Relaxed structures: I4/mmm Sr3Ti2O7(001) on P21/m HfS3(001)

6 cells of Sr3Ti2O7(001) on 5 of HfS3(001), with [2-10] along [120]; the film is strained by +3.0% and −2.5% in the plane and +0.1% along its normal. The learned potential PET-MAD placed the film on the substrate, for up to three pairs of terminations. DFT then relaxed up to 6 Å on each side of the interface, with the rest of the substrate held and the rest of the film rigid, and the same atoms of each slab alone.

The interface (30 Hf, 84 O, 90 S, 36 Sr and 24 Ti atoms), relaxed in r2SCAN+rVV10:
264
Lattice="-7.1818 5.0957 0 -3.5909 -10.1914 0 0 0 60.48" pbc="T T F"
S -6.289 -8.275 7.938
S -9.873 -5.255 7.929
S -6.282 -5.255 7.929
S -2.692 -5.255 7.929
S -9.88 -3.179 7.938
S -6.289 -3.179 7.938
S -2.698 -3.179 7.938
S -6.282 -0.159 7.929
S -2.692 -0.159 7.929
S -6.289 1.917 7.938
Hf -4.49 -9.314 9.488
Hf -8.081 -4.219 9.488
Hf -4.49 -4.219 9.488
Hf -8.081 0.877 9.488
Hf -4.49 0.877 9.488
S -8.081 -6.766 10.388
S -4.49 -6.766 10.388
S -8.081 -1.671 10.388
S -4.49 -1.671 10.388
S -0.899 -1.671 10.388
S -9.876 -4.221 11.336
S -6.285 -4.221 11.336
S -2.694 -4.221 11.336
S -6.285 0.874 11.336
S -2.694 0.874 11.336
Hf -6.284 -6.768 12.233
Hf -2.693 -6.768 12.233
Hf -6.284 -1.672 12.233
Hf -2.693 -1.672 12.233
Hf -6.284 3.423 12.233
S -4.489 -7.812 13.778
S -8.079 -5.739 13.794
S -4.489 -5.739 13.794
S -8.079 -2.716 13.778
S -4.489 -2.716 13.778
S -8.079 -0.643 13.794
S -4.489 -0.643 13.794
S -0.898 -0.643 13.794
S -8.079 2.38 13.778
S -4.489 2.38 13.778
S -9.875 -4.071 16.836
S -6.284 -4.071 16.836
S -2.693 -4.071 16.836
S -6.284 1.025 16.836
S -2.693 1.025 16.836
S -6.284 -7.094 16.852
S -2.693 -7.094 16.852
S -6.284 -1.998 16.852
S -2.693 -1.998 16.852
S -6.284 3.098 16.852
Hf -4.489 -8.138 18.397
Hf -8.079 -3.042 18.397
Hf -4.489 -3.042 18.397
Hf -8.079 2.054 18.397
Hf -4.489 2.054 18.397
S -8.079 -5.589 19.298
S -4.489 -5.589 19.298
S -8.079 -0.493 19.298
S -4.489 -0.493 19.298
S -0.898 -0.493 19.298
S -6.284 -8.138 20.25
S -9.875 -3.043 20.25
S -6.284 -3.043 20.25
S -2.693 -3.043 20.25
S -6.284 2.053 20.25
Hf -9.875 -5.589 21.152
Hf -6.284 -5.589 21.152
Hf -2.693 -5.589 21.152
Hf -6.284 -0.494 21.152
Hf -2.693 -0.494 21.152
S -8.079 -6.633 22.697
S -4.489 -6.633 22.697
S -8.079 -4.561 22.712
S -4.489 -4.56 22.712
S -8.079 -1.538 22.697
S -4.489 -1.538 22.697
S -0.898 -1.538 22.697
S -8.079 0.535 22.712
S -4.489 0.535 22.712
S -0.898 0.535 22.712
S -6.284 -7.988 25.755
S -6.284 -5.915 25.77
S -2.693 -5.915 25.77
S -9.875 -2.892 25.755
S -6.284 -2.892 25.755
S -2.693 -2.892 25.755
S -6.284 -0.82 25.77
S -2.693 -0.819 25.77
S -6.284 2.203 25.755
S -6.284 4.276 25.77
Hf -8.079 -6.959 27.316
Hf -4.489 -6.959 27.316
Hf -8.079 -1.863 27.316
Hf -4.489 -1.863 27.316
Hf -0.898 -1.863 27.316
S -4.489 -9.507 28.229
S -8.08 -4.414 28.224
S -4.488 -4.404 28.211
S -8.077 0.678 28.21
S -4.489 0.689 28.221
S -6.288 -6.963 29.174
S -2.69 -6.959 29.172
S -6.284 -1.864 29.174
S -2.695 -1.864 29.171
S -6.28 3.235 29.175
Hf -9.87 -4.403 30.073
Hf -6.274 -4.41 30.064
Hf -2.688 -4.409 30.061
Hf -6.29 0.683 30.065
Hf -2.703 0.675 30.072
S -4.501 -8.463 31.636
S -4.479 -5.485 31.567
S -8.078 -5.434 31.648
S -8.069 -3.347 31.612
S -4.503 -0.39 31.604
S -0.891 -0.352 31.644
S -8.078 1.761 31.572
S -4.483 -3.411 31.676
S -8.084 -0.313 31.683
S -4.484 1.696 31.661
O -4.708 -5.301 34.616
O -10.058 -3.637 34.613
O -6.476 -1.918 34.624
O -2.893 -0.202 34.614
O -8.283 1.461 34.617
O -4.701 3.177 34.631
Sr -5.524 -7.858 34.787
Sr -7.319 -4.458 34.797
Sr -3.733 -2.753 34.796
Sr -9.097 -1.074 34.786
Sr -5.515 0.628 34.794
Sr -7.31 4.025 34.791
Ti -4.623 -5.305 36.518
Ti -10.011 -3.61 36.512
Ti -6.418 -1.909 36.517
Ti -2.826 -0.207 36.513
Ti -8.216 1.486 36.52
Ti -4.624 3.187 36.521
O -3.784 -7.024 36.55
O -6.476 -6.172 36.559
O -9.175 -5.327 36.582
O -2.887 -4.474 36.554
O -5.579 -3.626 36.579
O -8.269 -2.777 36.557
O -1.987 -1.926 36.559
O -4.677 -1.074 36.559
O -7.379 -0.233 36.573
O -1.087 0.625 36.554
O -3.784 1.469 36.574
O -6.478 2.314 36.56
Sr -5.545 -7.862 38.526
O -4.672 -5.321 38.521
Sr -7.342 -4.463 38.527
O -10.065 -3.611 38.523
Sr -3.751 -2.764 38.526
O -6.47 -1.917 38.527
Sr -9.136 -1.069 38.526
O -2.875 -0.222 38.523
Sr -5.544 0.631 38.527
O -8.272 1.479 38.522
O -4.677 3.175 38.528
Sr -7.341 4.031 38.526
O -3.77 -7.014 40.461
O -6.461 -6.164 40.46
O -9.156 -5.315 40.461
Ti -4.666 -5.314 40.49
O -2.87 -4.466 40.46
Ti -10.052 -3.616 40.49
O -5.565 -3.617 40.461
O -8.257 -2.767 40.46
Ti -6.461 -1.917 40.49
O -1.974 -1.918 40.461
O -4.666 -1.068 40.46
O -7.361 -0.22 40.461
Ti -2.87 -0.219 40.49
O -1.075 0.63 40.46
Ti -8.257 1.48 40.49
O -3.77 1.479 40.461
O -6.461 2.329 40.46
Ti -4.666 3.179 40.49
Sr -5.564 -7.862 42.26
Sr -7.359 -4.465 42.26
Sr -3.768 -2.767 42.26
Sr -9.154 -1.068 42.26
Sr -5.564 0.631 42.26
Sr -7.359 4.028 42.26
O -4.666 -5.314 42.447
O -10.053 -3.616 42.447
O -6.462 -1.917 42.447
O -2.871 -0.219 42.447
O -8.257 1.48 42.447
O -4.666 3.178 42.447
O -5.564 -7.864 44.741
O -7.359 -4.467 44.741
O -3.769 -2.768 44.741
O -9.155 -1.07 44.741
O -5.564 0.629 44.741
O -7.36 4.026 44.741
Sr -4.666 -5.315 44.927
Sr -10.052 -3.617 44.927
Sr -6.461 -1.918 44.927
Sr -2.87 -0.219 44.927
Sr -8.257 1.479 44.927
Sr -4.666 3.178 44.927
Ti -5.564 -7.863 46.697
O -3.768 -7.014 46.726
O -6.463 -6.165 46.725
O -9.155 -5.315 46.726
Ti -7.359 -4.466 46.697
O -2.872 -4.467 46.725
O -5.564 -3.617 46.726
O -8.258 -2.768 46.725
Ti -3.768 -2.767 46.697
O -1.973 -1.918 46.726
Ti -9.155 -1.069 46.697
O -4.667 -1.07 46.725
O -7.359 -0.22 46.726
Ti -5.564 0.63 46.697
O -1.076 0.629 46.725
O -3.768 1.479 46.726
O -6.463 2.328 46.725
Ti -7.359 4.027 46.697
Sr -4.656 -5.313 48.649
Sr -10.042 -3.615 48.649
Sr -6.452 -1.916 48.649
Sr -2.861 -0.218 48.649
Sr -8.247 1.481 48.649
Sr -4.656 3.18 48.649
O -5.568 -7.864 48.664
O -7.364 -4.467 48.664
O -3.773 -2.768 48.664
O -9.159 -1.07 48.664
O -5.568 0.629 48.664
O -7.364 4.026 48.664
O -3.774 -7.019 50.632
O -6.468 -6.17 50.623
O -9.16 -5.321 50.632
O -2.877 -4.472 50.623
O -5.569 -3.622 50.632
O -8.264 -2.773 50.623
O -1.979 -1.924 50.632
O -4.673 -1.075 50.623
O -7.365 -0.225 50.632
O -1.082 0.624 50.623
O -3.774 1.473 50.632
O -6.468 2.322 50.623
Ti -5.543 -7.856 50.667
Ti -7.338 -4.459 50.667
Ti -3.747 -2.76 50.667
Ti -9.134 -1.062 50.667
Ti -5.543 0.637 50.667
Ti -7.338 4.034 50.667
Sr -4.649 -5.311 52.369
Sr -10.035 -3.613 52.369
Sr -6.444 -1.914 52.369
Sr -2.853 -0.216 52.369
Sr -8.24 1.483 52.369
Sr -4.649 3.182 52.369
O -5.571 -7.868 52.573
O -7.366 -4.471 52.573
O -3.776 -2.773 52.573
O -9.162 -1.074 52.573
O -5.571 0.624 52.573
O -7.366 4.022 52.573

The strained slab of I4/mmm Sr3Ti2O7(001) alone (84 O, 36 Sr and 24 Ti atoms), relaxed in r2SCAN+rVV10:
144
Lattice="-7.1818 5.0957 0 -3.5909 -10.1914 0 0 0 32" pbc="T T F"
O -4.693 -5.315 7.018
O -10.081 -3.619 7.017
O -6.483 -1.921 7.017
O -2.897 -0.22 7.018
O -8.283 1.476 7.017
O -4.69 3.176 7.017
Sr -5.529 -7.86 7.22
Sr -7.32 -4.463 7.22
Sr -3.736 -2.764 7.221
Sr -9.12 -1.064 7.22
Sr -5.528 0.632 7.22
Sr -7.324 4.031 7.22
Ti -4.632 -5.307 8.929
Ti -10.018 -3.608 8.927
Ti -6.427 -1.909 8.928
Ti -2.837 -0.211 8.928
Ti -8.223 1.488 8.927
Ti -4.632 3.186 8.927
O -3.788 -7.023 8.97
O -6.478 -6.171 8.965
O -9.174 -5.324 8.97
O -2.887 -4.474 8.964
O -5.583 -3.626 8.973
O -8.274 -2.774 8.962
O -1.992 -1.927 8.97
O -4.682 -1.076 8.965
O -7.378 -0.229 8.97
O -1.092 0.622 8.964
O -3.787 1.47 8.972
O -6.478 2.321 8.963
Sr -5.548 -7.862 10.942
O -4.679 -5.316 10.927
Sr -7.344 -4.465 10.942
O -10.065 -3.617 10.926
Sr -3.752 -2.766 10.942
O -6.476 -1.918 10.926
Sr -9.139 -1.068 10.943
O -2.884 -0.221 10.927
Sr -5.549 0.632 10.942
O -8.27 1.478 10.926
O -4.68 3.178 10.927
Sr -7.343 4.029 10.942
O -3.774 -7.014 12.869
O -6.465 -6.164 12.868
O -9.16 -5.315 12.869
Ti -4.67 -5.314 12.898
O -2.875 -4.465 12.868
Ti -10.056 -3.616 12.898
O -5.569 -3.617 12.869
O -8.261 -2.767 12.868
Ti -6.466 -1.917 12.898
O -1.978 -1.918 12.869
O -4.67 -1.068 12.868
O -7.365 -0.219 12.869
Ti -2.875 -0.219 12.898
O -1.079 0.63 12.868
Ti -8.261 1.48 12.898
O -3.774 1.479 12.869
O -6.466 2.329 12.868
Ti -4.67 3.179 12.898
Sr -5.568 -7.862 14.668
Sr -7.363 -4.465 14.668
Sr -3.772 -2.767 14.668
Sr -9.159 -1.068 14.668
Sr -5.568 0.631 14.668
Sr -7.363 4.028 14.668
O -4.671 -5.314 14.855
O -10.057 -3.616 14.855
O -6.466 -1.917 14.855
O -2.875 -0.219 14.855
O -8.261 1.48 14.855
O -4.671 3.179 14.855
O -5.568 -7.864 17.149
O -7.364 -4.467 17.149
O -3.773 -2.768 17.149
O -9.159 -1.07 17.149
O -5.568 0.629 17.149
O -7.364 4.026 17.149
Sr -4.67 -5.315 17.335
Sr -10.056 -3.617 17.335
Sr -6.465 -1.918 17.335
Sr -2.875 -0.219 17.335
Sr -8.261 1.479 17.335
Sr -4.67 3.178 17.335
Ti -5.568 -7.863 19.106
O -3.773 -7.014 19.135
O -6.467 -6.165 19.134
O -9.159 -5.315 19.135
Ti -7.363 -4.466 19.106
O -2.876 -4.467 19.134
O -5.568 -3.617 19.135
O -8.262 -2.768 19.134
Ti -3.772 -2.767 19.106
O -1.977 -1.918 19.135
Ti -9.159 -1.069 19.106
O -4.671 -1.069 19.134
O -7.364 -0.219 19.135
Ti -5.568 0.63 19.106
O -1.081 0.629 19.134
O -3.773 1.479 19.135
O -6.467 2.328 19.134
Ti -7.363 4.027 19.106
O -5.572 -7.864 21.072
Sr -4.66 -5.313 21.057
O -7.368 -4.467 21.072
Sr -10.047 -3.615 21.057
O -3.777 -2.768 21.072
Sr -6.456 -1.916 21.057
O -9.163 -1.07 21.072
Sr -2.865 -0.217 21.057
O -5.572 0.629 21.072
Sr -8.251 1.481 21.057
Sr -4.66 3.18 21.057
O -7.368 4.026 21.072
O -3.778 -7.019 23.04
O -6.473 -6.17 23.032
O -9.165 -5.321 23.04
O -2.882 -4.472 23.032
O -5.574 -3.622 23.04
O -8.268 -2.773 23.032
O -1.983 -1.924 23.04
O -4.677 -1.075 23.032
O -7.369 -0.225 23.04
O -1.086 0.624 23.032
O -3.778 1.473 23.04
O -6.473 2.322 23.032
Ti -5.547 -7.856 23.076
Ti -7.342 -4.459 23.076
Ti -3.752 -2.76 23.076
Ti -9.138 -1.062 23.076
Ti -5.547 0.637 23.076
Ti -7.342 4.034 23.076
Sr -4.653 -5.311 24.777
Sr -10.039 -3.612 24.777
Sr -6.448 -1.914 24.777
Sr -2.858 -0.215 24.777
Sr -8.244 1.483 24.777
Sr -4.653 3.182 24.777
O -5.575 -7.868 24.982
O -7.37 -4.471 24.982
O -3.78 -2.773 24.982
O -9.166 -1.074 24.982
O -5.575 0.624 24.982
O -7.371 4.022 24.982
